Relaxed structures from a DFT study of Ta at the Σ3 (110) twist grain boundary in bcc Mo

They can include metastable forms and reference structures, such as a clean host or a free molecule. Learned potentials proposed many of the starting structures, and made any amorphous part.

A periodic cell (Mo155Ta), relaxed in r2SCAN with the first 24 atoms held:
156
Lattice="7.7178 5.4573 0 -7.7178 5.4573 0 -1.2939 -1.0299 29.1011" pbc="T T T"
Mo -3.859 4.106 0.008
Mo 3.859 4.106 0.008
Mo -3.859 6.834 0.008
Mo 3.859 6.834 0.008
Mo -1.278 2.285 0.075
Mo 1.276 3.164 0.08
Mo -1.278 5.014 0.075
Mo 6.44 5.014 0.075
Mo -6.442 5.892 0.08
Mo 1.276 5.893 0.08
Mo -1.278 7.742 0.075
Mo 1.276 8.621 0.08
Mo -3.873 1.317 26.81
Mo 1.288 2.204 26.816
Mo -3.873 4.046 26.81
Mo 3.845 4.046 26.81
Mo -6.43 4.932 26.816
Mo 1.288 4.933 26.816
Mo -3.873 6.774 26.81
Mo 1.288 7.661 26.816
Mo -1.293 0.379 26.88
Mo -1.293 3.108 26.88
Mo -1.293 5.836 26.88
Mo -1.293 8.565 26.88
Mo 0 1.362 2.285
Mo 2.575 2.277 2.271
Mo -2.574 3.18 2.271
Mo 0 4.09 2.285
Mo -5.143 5.005 2.271
Mo 2.575 5.005 2.271
Mo -2.574 5.909 2.271
Mo 5.144 5.909 2.271
Mo 0 6.819 2.284
Mo 2.575 7.734 2.271
Mo -2.574 8.638 2.271
Mo 0 9.548 2.285
Mo -1.288 2.276 4.499
Mo 1.287 3.18 4.498
Mo -3.859 4.093 4.493
Mo 3.858 4.093 4.493
Mo -1.288 5.005 4.499
Mo 6.43 5.005 4.499
Mo -6.43 5.909 4.498
Mo 1.287 5.909 4.498
Mo -3.859 6.821 4.493
Mo 3.859 6.821 4.493
Mo -1.288 7.734 4.499
Mo 1.287 8.637 4.498
Mo -0.002 1.364 6.726
Mo 2.574 2.273 6.727
Mo -2.577 3.184 6.725
Mo -0.001 4.093 6.726
Mo -5.144 5.002 6.727
Mo 2.574 5.002 6.727
Mo -2.577 5.913 6.725
Mo 5.141 5.913 6.725
Mo -0.001 6.822 6.726
Mo 2.574 7.73 6.727
Mo -2.577 8.642 6.725
Mo -0.001 9.55 6.726
Mo -1.29 2.277 8.954
Mo 1.285 3.181 8.953
Mo -3.861 4.093 8.959
Mo 3.856 4.093 8.959
Mo -1.29 5.006 8.954
Mo 6.428 5.006 8.954
Mo -6.432 5.91 8.953
Mo 1.286 5.91 8.953
Mo -3.861 6.822 8.959
Mo 3.857 6.822 8.959
Mo -1.29 7.735 8.954
Mo 1.286 8.638 8.953
Mo -0.003 1.367 11.167
Mo 2.57 2.276 11.181
Mo -2.577 3.181 11.181
Mo -0.002 4.095 11.168
Mo -5.146 5.005 11.18
Mo 2.571 5.005 11.181
Mo -2.576 5.911 11.181
Mo 5.141 5.91 11.181
Mo -0.002 6.824 11.167
Mo 2.571 7.734 11.181
Mo -2.578 8.638 11.18
Mo -0.003 9.553 11.166
Mo -1.278 2.296 13.372
Mo 1.276 3.17 13.38
Mo -3.859 4.079 13.441
Mo 3.856 4.08 13.442
Mo -1.279 5.025 13.375
Mo 6.437 5.024 13.375
Mo -6.447 5.894 13.373
Mo 1.275 5.898 13.377
Mo -3.861 6.808 13.44
Mo 3.857 6.808 13.444
Mo -1.275 7.759 13.37
Mo 1.278 8.629 13.38
Mo -0.008 1.314 15.674
Mo -2.583 2.211 15.737
Mo -5.141 3.1 15.746
Mo 2.575 3.099 15.745
Mo -0.004 4.042 15.67
Mo -2.584 4.945 15.738
Mo 5.132 4.946 15.739
Mo -5.158 5.837 15.725
Mo 2.574 5.834 15.745
Mo 0.001 6.769 15.674
Mo -2.57 7.664 15.719
Mo -0.004 9.498 15.676
Mo -1.288 0.387 17.941
Mo 1.259 2.223 17.944
Mo -1.284 3.11 17.94
Mo -6.439 4.943 17.94
Mo 1.276 4.947 17.94
Mo -1.267 5.835 17.944
Mo 1.279 7.671 17.942
Mo -1.288 8.573 17.94
Mo -3.865 4.006 17.952
Mo 3.859 4.047 17.953
Ta -3.861 6.756 17.951
Mo 3.856 6.755 17.954
Mo -0.009 1.301 20.163
Mo -2.572 2.21 20.169
Mo -5.152 3.112 20.167
Mo 2.564 3.119 20.167
Mo -0.006 4.029 20.167
Mo -2.572 4.939 20.168
Mo 5.144 4.946 20.168
Mo -5.162 5.84 20.185
Mo 2.564 5.848 20.168
Mo -0.002 6.758 20.163
Mo -2.564 7.674 20.185
Mo -0.006 9.486 20.159
Mo -1.29 0.389 22.403
Mo -3.863 1.303 22.398
Mo 1.276 2.209 22.4
Mo -1.291 3.118 22.404
Mo -3.861 4.03 22.399
Mo 3.853 4.033 22.399
Mo -6.439 4.935 22.393
Mo 1.278 4.935 22.398
Mo -1.29 5.845 22.406
Mo -3.863 6.761 22.401
Mo 1.277 7.665 22.397
Mo -1.291 8.577 22.399
Mo -0.007 1.302 24.618
Mo -2.576 2.205 24.62
Mo -5.153 3.121 24.607
Mo 2.565 3.122 24.608
Mo -7.726 4.031 24.622
Mo -0.008 4.032 24.62
Mo -2.577 4.934 24.62
Mo 5.141 4.934 24.618
Mo -5.153 5.85 24.608
Mo 2.565 5.851 24.608
Mo -0.009 6.761 24.618
Mo -2.577 7.663 24.619

A periodic cell (Mo155Ta), relaxed in r2SCAN with the first 24 atoms held:
156
Lattice="7.7178 5.4573 0 -7.7178 5.4573 0 -1.2939 -1.0299 29.1011" pbc="T T T"
Mo -3.859 4.106 0.008
Mo 3.859 4.106 0.008
Mo -3.859 6.834 0.008
Mo 3.859 6.834 0.008
Mo -1.278 2.285 0.075
Mo 1.276 3.164 0.08
Mo -1.278 5.014 0.075
Mo 6.44 5.014 0.075
Mo -6.442 5.892 0.08
Mo 1.276 5.893 0.08
Mo -1.278 7.742 0.075
Mo 1.276 8.621 0.08
Mo -3.873 1.317 26.81
Mo 1.288 2.204 26.816
Mo -3.873 4.046 26.81
Mo 3.845 4.046 26.81
Mo -6.43 4.932 26.816
Mo 1.288 4.933 26.816
Mo -3.873 6.774 26.81
Mo 1.288 7.661 26.816
Mo -1.293 0.379 26.88
Mo -1.293 3.108 26.88
Mo -1.293 5.836 26.88
Mo -1.293 8.565 26.88
Mo 0 1.362 2.286
Mo 2.575 2.277 2.271
Mo -2.573 3.18 2.271
Mo 0 4.091 2.284
Mo -5.143 5.005 2.272
Mo 2.575 5.005 2.271
Mo -2.573 5.909 2.269
Mo 5.144 5.909 2.271
Mo 0 6.819 2.285
Mo 2.574 7.734 2.27
Mo -2.574 8.638 2.271
Mo 0 9.548 2.284
Mo -1.288 2.276 4.499
Mo 1.288 3.18 4.498
Mo -3.859 4.093 4.49
Mo 3.859 4.092 4.492
Mo -1.288 5.004 4.5
Mo 6.43 5.005 4.499
Mo -6.43 5.909 4.498
Mo 1.288 5.909 4.497
Mo -3.86 6.821 4.494
Mo 3.86 6.822 4.494
Mo -1.288 7.733 4.498
Mo 1.287 8.638 4.499
Mo -0.001 1.364 6.723
Mo 2.576 2.275 6.725
Mo -2.576 3.184 6.729
Mo 0.001 4.095 6.725
Mo -5.143 5.001 6.731
Mo 2.575 5.002 6.727
Mo -2.577 5.911 6.726
Mo 5.141 5.91 6.723
Mo -0.001 6.822 6.727
Mo 2.576 7.731 6.728
Mo -2.577 8.641 6.725
Mo -0.002 9.548 6.725
Mo -1.299 2.282 8.938
Mo -6.422 5.905 8.938
Mo 1.288 3.185 8.955
Mo -3.861 4.093 8.963
Mo 3.857 4.093 8.956
Mo -1.29 5.01 8.956
Mo 6.426 5.002 8.956
Mo 1.288 5.912 8.954
Mo -3.857 6.822 8.96
Mo 3.854 6.822 8.96
Mo -1.291 7.732 8.955
Mo 1.287 8.634 8.955
Ta -0.002 1.365 11.174
Mo 2.593 2.285 11.185
Mo -2.578 3.18 11.189
Mo -0.004 4.115 11.174
Mo -5.144 5.005 11.189
Mo 2.577 5.011 11.188
Mo -2.577 5.91 11.187
Mo 5.122 5.9 11.184
Mo -0.001 6.824 11.173
Mo 2.573 7.733 11.188
Mo -2.58 8.633 11.188
Mo 0.001 9.531 11.174
Mo -1.293 2.289 13.404
Mo 1.276 3.168 13.388
Mo -1.277 5.027 13.383
Mo 6.439 5.028 13.384
Mo -6.428 5.906 13.408
Mo 1.277 5.902 13.39
Mo -1.279 7.75 13.386
Mo 1.275 8.625 13.388
Mo -3.861 4.08 13.455
Mo 3.857 4.08 13.46
Mo -3.855 6.81 13.456
Mo 3.853 6.807 13.457
Mo -0.005 1.314 15.689
Mo -0.003 4.043 15.689
Mo -2.583 4.943 15.748
Mo 5.133 4.944 15.748
Mo -0.004 6.771 15.687
Mo -0.006 9.5 15.689
Mo -2.59 2.221 15.755
Mo -5.145 3.104 15.756
Mo 2.575 3.102 15.755
Mo -5.138 5.825 15.761
Mo 2.575 5.831 15.758
Mo -2.586 7.674 15.751
Mo -1.291 0.389 17.948
Mo 1.28 2.213 17.948
Mo -1.289 3.117 17.949
Mo -6.44 4.943 17.949
Mo 1.279 4.942 17.948
Mo -1.289 5.846 17.948
Mo 1.279 7.671 17.948
Mo -1.289 8.575 17.948
Mo -3.863 4.027 17.961
Mo 3.855 4.027 17.959
Mo -3.862 6.756 17.96
Mo 3.854 6.755 17.96
Mo -0.007 1.301 20.164
Mo -2.575 2.214 20.17
Mo -5.152 3.117 20.169
Mo 2.566 3.117 20.169
Mo -0.006 4.03 20.163
Mo -2.575 4.942 20.17
Mo 5.143 4.942 20.17
Mo -5.152 5.845 20.169
Mo 2.566 5.845 20.169
Mo -0.007 6.758 20.163
Mo -2.575 7.671 20.17
Mo -0.007 9.487 20.163
Mo -1.291 0.39 22.404
Mo -3.864 1.304 22.398
Mo 1.277 2.207 22.397
Mo -1.291 3.119 22.404
Mo -3.863 4.032 22.398
Mo 3.854 4.032 22.398
Mo -6.44 4.936 22.398
Mo 1.277 4.936 22.397
Mo -1.291 5.848 22.404
Mo -3.863 6.761 22.398
Mo 1.277 7.664 22.398
Mo -1.291 8.577 22.404
Mo -0.008 1.303 24.619
Mo -2.576 2.206 24.619
Mo -5.153 3.121 24.608
Mo 2.565 3.122 24.608
Mo -7.726 4.032 24.619
Mo -0.008 4.032 24.619
Mo -2.577 4.935 24.619
Mo 5.141 4.935 24.619
Mo -5.153 5.85 24.608
Mo 2.565 5.85 24.608
Mo -0.008 6.761 24.619
Mo -2.577 7.664 24.619

A periodic cell (Mo155Ta), relaxed in r2SCAN with the first 24 atoms held:
156
Lattice="7.7178 5.4573 0 -7.7178 5.4573 0 -1.2939 -1.0299 29.1011" pbc="T T T"
Mo -3.859 4.106 0.008
Mo 3.859 4.106 0.008
Mo -3.859 6.834 0.008
Mo 3.859 6.834 0.008
Mo -1.278 2.285 0.075
Mo 1.276 3.164 0.08
Mo -1.278 5.014 0.075
Mo 6.44 5.014 0.075
Mo -6.442 5.892 0.08
Mo 1.276 5.893 0.08
Mo -1.278 7.742 0.075
Mo 1.276 8.621 0.08
Mo -3.873 1.317 26.81
Mo 1.288 2.204 26.816
Mo -3.873 4.046 26.81
Mo 3.845 4.046 26.81
Mo -6.43 4.932 26.816
Mo 1.288 4.933 26.816
Mo -3.873 6.774 26.81
Mo 1.288 7.661 26.816
Mo -1.293 0.379 26.88
Mo -1.293 3.108 26.88
Mo -1.293 5.836 26.88
Mo -1.293 8.565 26.88
Mo 0 1.358 2.284
Mo 2.575 2.273 2.271
Mo -2.573 3.177 2.271
Mo 0 4.087 2.285
Mo -5.143 5.001 2.271
Mo 2.575 5.002 2.271
Mo -2.573 5.906 2.271
Mo 5.144 5.905 2.271
Mo 0 6.816 2.284
Mo 2.575 7.73 2.271
Mo -2.573 8.634 2.271
Mo 0.001 9.544 2.285
Mo -1.287 2.269 4.499
Mo 1.288 3.173 4.497
Mo -3.858 4.086 4.493
Mo 3.859 4.086 4.493
Mo -1.287 4.998 4.498
Mo 6.43 4.998 4.498
Mo -6.43 5.902 4.498
Mo 1.288 5.902 4.497
Mo -3.858 6.815 4.492
Mo 3.86 6.815 4.493
Mo -1.287 7.727 4.498
Mo 1.288 8.63 4.497
Mo 0 1.354 6.725
Mo 2.575 2.264 6.727
Mo -2.575 3.174 6.725
Mo 0 4.083 6.725
Mo -5.142 4.992 6.726
Mo 2.576 4.992 6.726
Mo -2.576 5.904 6.725
Mo 5.143 5.903 6.726
Mo 0 6.811 6.725
Mo 2.575 7.72 6.726
Mo -2.575 8.632 6.725
Mo 0 9.54 6.726
Mo -1.288 2.265 8.955
Mo 1.289 3.167 8.952
Mo -3.86 4.079 8.957
Mo 3.859 4.08 8.96
Mo -1.287 4.993 8.952
Mo 6.429 4.993 8.955
Mo -6.432 5.897 8.954
Mo 1.287 5.896 8.953
Mo -3.858 6.809 8.959
Mo 3.858 6.808 8.958
Mo -1.288 7.722 8.953
Mo 1.287 8.625 8.95
Mo -0.001 1.349 11.169
Mo 2.574 2.26 11.184
Mo -2.574 3.16 11.174
Mo 0 4.079 11.168
Mo -5.146 4.988 11.174
Mo 2.576 4.99 11.182
Mo -2.577 5.896 11.173
Mo 5.145 5.894 11.184
Mo 0.002 6.811 11.164
Mo 2.573 7.717 11.179
Mo -2.573 8.623 11.184
Mo -0.003 9.533 11.169
Mo -1.251 4.994 13.337
Mo -1.277 2.279 13.384
Mo 1.287 3.143 13.378
Mo -3.873 4.065 13.424
Mo 3.859 4.068 13.446
Mo 6.44 5.003 13.381
Mo -6.444 5.876 13.372
Mo 1.285 5.88 13.38
Mo -3.857 6.793 13.445
Mo 3.858 6.795 13.446
Mo -1.279 7.722 13.382
Mo 1.271 8.607 13.377
Mo 0.004 1.315 15.68
Mo -2.583 2.209 15.749
Mo -5.137 3.122 15.744
Mo 0.029 4.04 15.684
Ta -2.572 4.97 15.727
Mo 0.004 6.779 15.677
Mo 0 9.506 15.678
Mo 2.577 3.127 15.752
Mo 5.135 4.963 15.751
Mo 2.579 5.849 15.751
Mo -5.159 5.861 15.751
Mo -2.584 7.723 15.754
Mo -1.283 3.127 17.943
Mo -6.436 4.956 17.947
Mo 1.285 4.955 17.948
Mo 1.283 7.684 17.945
Mo -1.284 8.591 17.949
Mo -1.282 0.396 17.951
Mo 1.282 2.227 17.954
Mo -3.866 4.036 17.972
Mo 3.855 4.046 17.963
Mo -1.278 5.863 17.962
Mo -3.859 6.771 17.955
Mo 3.858 6.766 17.958
Mo -0.003 1.31 20.164
Mo -2.571 2.221 20.171
Mo -5.148 3.128 20.165
Mo 2.569 3.126 20.17
Mo -0.002 4.037 20.167
Mo -2.572 4.952 20.172
Mo 5.146 4.952 20.17
Mo -5.151 5.858 20.174
Mo 2.567 5.858 20.171
Mo -0.004 6.768 20.16
Mo -2.574 7.683 20.171
Mo -0.001 9.495 20.163
Mo -1.289 0.397 22.405
Mo -3.861 1.311 22.396
Mo 1.279 2.214 22.4
Mo -1.289 3.125 22.405
Mo -3.861 4.039 22.398
Mo 3.856 4.039 22.399
Mo -6.437 4.942 22.395
Mo 1.278 4.942 22.396
Mo -1.29 5.854 22.405
Mo -3.861 6.768 22.398
Mo 1.279 7.671 22.4
Mo -1.289 8.583 22.403
Mo -0.007 1.306 24.619
Mo -2.576 2.21 24.62
Mo -5.152 3.125 24.608
Mo 2.566 3.126 24.608
Mo -7.725 4.036 24.621
Mo -0.007 4.035 24.62
Mo -2.576 4.939 24.619
Mo 5.142 4.939 24.619
Mo -5.152 5.854 24.609
Mo 2.566 5.853 24.61
Mo -0.007 6.764 24.619
Mo -2.576 7.667 24.62

A periodic cell (Mo155Ta), relaxed in r2SCAN with the first 24 atoms held:
156
Lattice="7.7178 5.4573 0 -7.7178 5.4573 0 -1.2939 -1.0299 29.1011" pbc="T T T"
Mo -3.859 4.106 0.008
Mo 3.859 4.106 0.008
Mo -3.859 6.834 0.008
Mo 3.859 6.834 0.008
Mo -1.278 2.285 0.075
Mo 1.276 3.164 0.08
Mo -1.278 5.014 0.075
Mo 6.44 5.014 0.075
Mo -6.442 5.892 0.08
Mo 1.276 5.893 0.08
Mo -1.278 7.742 0.075
Mo 1.276 8.621 0.08
Mo -3.873 1.317 26.81
Mo 1.288 2.204 26.816
Mo -3.873 4.046 26.81
Mo 3.845 4.046 26.81
Mo -6.43 4.932 26.816
Mo 1.288 4.933 26.816
Mo -3.873 6.774 26.81
Mo 1.288 7.661 26.816
Mo -1.293 0.379 26.88
Mo -1.293 3.108 26.88
Mo -1.293 5.836 26.88
Mo -1.293 8.565 26.88
Mo 0.001 1.358 2.284
Mo 2.576 2.273 2.272
Mo -2.572 3.176 2.27
Mo 0.001 4.087 2.285
Mo -5.142 5.001 2.271
Mo 2.575 5.002 2.271
Mo -2.572 5.905 2.272
Mo 5.145 5.905 2.271
Mo 0.001 6.816 2.284
Mo 2.576 7.73 2.272
Mo -2.573 8.634 2.271
Mo 0.001 9.544 2.285
Mo -1.286 2.269 4.499
Mo 1.289 3.173 4.497
Mo -3.857 4.086 4.493
Mo 3.861 4.086 4.493
Mo -1.286 4.998 4.496
Mo 6.432 4.998 4.498
Mo -6.428 5.902 4.498
Mo 1.289 5.901 4.498
Mo -3.858 6.814 4.492
Mo 3.86 6.814 4.49
Mo -1.286 7.726 4.498
Mo 1.289 8.63 4.497
Mo 0.002 1.354 6.725
Mo 2.578 2.263 6.727
Mo -2.574 3.174 6.722
Mo 0.002 4.082 6.728
Mo -5.141 4.991 6.726
Mo 2.578 4.992 6.725
Mo -2.574 5.902 6.726
Mo 5.146 5.902 6.727
Mo 0.002 6.811 6.725
Mo 2.578 7.72 6.728
Mo -2.574 8.631 6.723
Mo 0.002 9.54 6.726
Mo 6.431 4.99 8.949
Mo -1.285 2.263 8.958
Mo 1.291 3.17 8.951
Mo -3.857 4.08 8.962
Mo 3.861 4.08 8.959
Mo -1.287 4.99 8.953
Mo -6.429 5.896 8.95
Mo 1.29 5.896 8.953
Mo -3.856 6.81 8.955
Mo 3.863 6.81 8.959
Mo -1.286 7.721 8.953
Mo 1.288 8.623 8.951
Mo -0.006 1.355 11.155
Mo 2.579 2.262 11.186
Mo -2.571 3.165 11.183
Mo 0.001 4.081 11.168
Mo -5.134 4.983 11.167
Mo 2.58 4.993 11.178
Mo -2.569 5.893 11.18
Mo 5.145 5.892 11.182
Mo -0.001 6.802 11.163
Mo 2.579 7.714 11.18
Mo -2.572 8.621 11.174
Mo 0.002 9.534 11.172
Mo -1.271 2.274 13.386
Mo 1.279 3.174 13.378
Mo -1.274 5.003 13.378
Mo 6.424 4.99 13.379
Ta -6.428 5.869 13.402
Mo 1.279 5.877 13.377
Mo -3.828 6.807 13.446
Mo -1.277 7.725 13.378
Mo 1.278 8.573 13.375
Mo -3.851 4.068 13.454
Mo 3.867 4.076 13.45
Mo 3.864 6.799 13.453
Mo -0.017 1.324 15.705
Mo -5.142 3.131 15.748
Mo 2.577 3.115 15.747
Mo -0.003 4.051 15.684
Mo -2.575 4.96 15.749
Mo 2.576 5.849 15.749
Mo -0.001 6.779 15.684
Mo -0.002 9.513 15.684
Mo -2.59 2.232 15.752
Mo 5.13 4.964 15.756
Mo -5.114 5.857 15.796
Mo -2.573 7.697 15.751
Mo -1.287 3.13 17.949
Mo 1.283 4.955 17.945
Mo -1.285 5.857 17.948
Mo 1.283 7.683 17.945
Mo -1.286 8.587 17.945
Mo -1.289 0.401 17.955
Mo 1.281 2.232 17.956
Mo -3.857 4.036 17.963
Mo 3.857 4.041 17.958
Mo -6.439 4.953 17.956
Mo -3.859 6.769 17.959
Mo 3.854 6.772 17.957
Mo -0.005 1.312 20.165
Mo -2.573 2.223 20.172
Mo -5.151 3.126 20.17
Mo 2.568 3.125 20.168
Mo -0.004 4.041 20.165
Mo -2.573 4.952 20.17
Mo 5.143 4.952 20.169
Mo -5.149 5.855 20.172
Mo 2.567 5.855 20.169
Mo -0.004 6.768 20.162
Mo -2.571 7.681 20.171
Mo -0.003 9.497 20.164
Mo -1.29 0.397 22.405
Mo -3.862 1.31 22.398
Mo 1.279 2.213 22.398
Mo -1.29 3.126 22.405
Mo -3.862 4.039 22.399
Mo 3.856 4.039 22.399
Mo -6.44 4.941 22.398
Mo 1.279 4.942 22.397
Mo -1.289 5.854 22.406
Mo -3.862 6.767 22.399
Mo 1.278 7.67 22.398
Mo -1.291 8.583 22.403
Mo -0.008 1.307 24.619
Mo -2.576 2.21 24.619
Mo -5.152 3.125 24.608
Mo 2.566 3.125 24.608
Mo -7.725 4.035 24.619
Mo -0.007 4.035 24.619
Mo -2.576 4.939 24.62
Mo 5.142 4.938 24.619
Mo -5.152 5.854 24.609
Mo 2.565 5.854 24.608
Mo -0.008 6.764 24.619
Mo -2.576 7.667 24.619

A periodic cell (Mo155Ta), relaxed in r2SCAN with the first 24 atoms held:
156
Lattice="7.7178 5.4573 0 -7.7178 5.4573 0 -1.2939 -1.0299 29.1011" pbc="T T T"
Mo -3.859 4.106 0.008
Mo 3.859 4.106 0.008
Mo -3.859 6.834 0.008
Mo 3.859 6.834 0.008
Mo -1.278 2.285 0.075
Mo 1.276 3.164 0.08
Mo -1.278 5.014 0.075
Mo 6.44 5.014 0.075
Mo -6.442 5.892 0.08
Mo 1.276 5.893 0.08
Mo -1.278 7.742 0.075
Mo 1.276 8.621 0.08
Mo -3.873 1.317 26.81
Mo 1.288 2.204 26.816
Mo -3.873 4.046 26.81
Mo 3.845 4.046 26.81
Mo -6.43 4.932 26.816
Mo 1.288 4.933 26.816
Mo -3.873 6.774 26.81
Mo 1.288 7.661 26.816
Mo -1.293 0.379 26.88
Mo -1.293 3.108 26.88
Mo -1.293 5.836 26.88
Mo -1.293 8.565 26.88
Mo 0 1.363 2.284
Mo 2.575 2.278 2.272
Mo -2.574 3.181 2.269
Mo 0 4.091 2.285
Mo -5.143 5.006 2.271
Mo 2.575 5.006 2.271
Mo -2.574 5.91 2.272
Mo 5.144 5.91 2.271
Mo 0 6.82 2.283
Mo 2.575 7.735 2.272
Mo -2.574 8.639 2.271
Mo 0 9.549 2.285
Mo -1.287 2.279 4.5
Mo 1.288 3.182 4.498
Mo -3.859 4.095 4.494
Mo 3.859 4.095 4.493
Mo -1.288 5.007 4.497
Mo 6.43 5.007 4.498
Mo -6.43 5.91 4.498
Mo 1.288 5.91 4.499
Mo -3.859 6.823 4.493
Mo 3.859 6.824 4.492
Mo -1.289 7.735 4.5
Mo 1.287 8.639 4.497
Mo -0.002 1.365 6.724
Mo 2.574 2.276 6.724
Mo -2.576 3.188 6.727
Mo -0.001 4.096 6.73
Mo -5.145 5.002 6.726
Mo 2.576 5.007 6.726
Mo -2.578 5.916 6.729
Mo 5.142 5.917 6.725
Mo -0.002 6.823 6.728
Mo 2.575 7.733 6.728
Mo -2.576 8.647 6.723
Mo -0.002 9.553 6.726
Mo 1.276 3.189 8.94
Mo -3.852 6.82 8.944
Mo -1.293 2.281 8.956
Mo -3.86 4.093 8.962
Mo 3.86 4.1 8.96
Mo -1.289 5.009 8.959
Mo 6.428 5.01 8.951
Mo -6.435 5.911 8.956
Mo 1.285 5.918 8.956
Mo 3.858 6.829 8.96
Mo -1.286 7.738 8.954
Mo 1.283 8.64 8.955
Mo -0.022 1.365 11.175
Ta 2.572 2.284 11.191
Mo -2.577 3.185 11.188
Mo -0.004 4.101 11.176
Mo -5.147 4.992 11.188
Mo 2.57 5.031 11.186
Mo -2.576 5.914 11.187
Mo 5.144 5.919 11.188
Mo -0.004 6.829 11.175
Mo 2.571 7.74 11.187
Mo -2.557 8.652 11.184
Mo -0.008 9.552 11.176
Mo -1.282 2.301 13.386
Mo 1.264 3.184 13.412
Mo -1.28 5.031 13.382
Mo 6.438 5.03 13.39
Mo -6.444 5.903 13.392
Mo 1.273 5.911 13.388
Mo -1.278 7.76 13.387
Mo 1.273 8.631 13.391
Mo -3.86 4.08 13.455
Mo 3.856 4.08 13.457
Mo -3.849 6.808 13.473
Mo 3.857 6.812 13.454
Mo -0.008 1.31 15.691
Mo -2.588 2.21 15.749
Mo -0.006 4.039 15.681
Mo -2.587 4.94 15.747
Mo 5.129 4.938 15.748
Mo -0.005 6.769 15.685
Mo -0.006 9.497 15.687
Mo -5.144 3.098 15.757
Mo 2.58 3.094 15.765
Mo -5.147 5.826 15.762
Mo 2.573 5.825 15.755
Mo -2.582 7.667 15.754
Mo -1.291 0.384 17.948
Mo 1.277 2.211 17.949
Mo -1.292 3.113 17.947
Mo -6.44 4.938 17.949
Mo 1.278 4.938 17.948
Mo -1.289 5.84 17.947
Mo 1.278 7.667 17.947
Mo -1.291 8.57 17.948
Mo -3.863 4.022 17.959
Mo 3.854 4.023 17.959
Mo -3.863 6.749 17.961
Mo 3.854 6.751 17.958
Mo -0.008 1.298 20.163
Mo -2.576 2.21 20.17
Mo -5.153 3.113 20.169
Mo 2.565 3.113 20.169
Mo -0.007 4.026 20.163
Mo -2.575 4.938 20.17
Mo 5.142 4.939 20.17
Mo -5.153 5.842 20.169
Mo 2.565 5.842 20.169
Mo -0.007 6.755 20.163
Mo -2.576 7.667 20.17
Mo -0.007 9.483 20.163
Mo -1.292 0.388 22.404
Mo -3.864 1.301 22.398
Mo 1.277 2.204 22.398
Mo -1.292 3.117 22.404
Mo -3.864 4.03 22.398
Mo 3.854 4.03 22.398
Mo -6.441 4.933 22.397
Mo 1.277 4.933 22.397
Mo -1.292 5.845 22.404
Mo -3.864 6.758 22.398
Mo 1.277 7.662 22.397
Mo -1.292 8.574 22.404
Mo -0.008 1.302 24.619
Mo -2.577 2.205 24.619
Mo -5.153 3.12 24.608
Mo 2.565 3.12 24.608
Mo -7.726 4.031 24.619
Mo -0.008 4.031 24.619
Mo -2.577 4.934 24.619
Mo 5.141 4.934 24.619
Mo -5.153 5.849 24.608
Mo 2.565 5.849 24.608
Mo -0.009 6.759 24.619
Mo -2.577 7.662 24.619
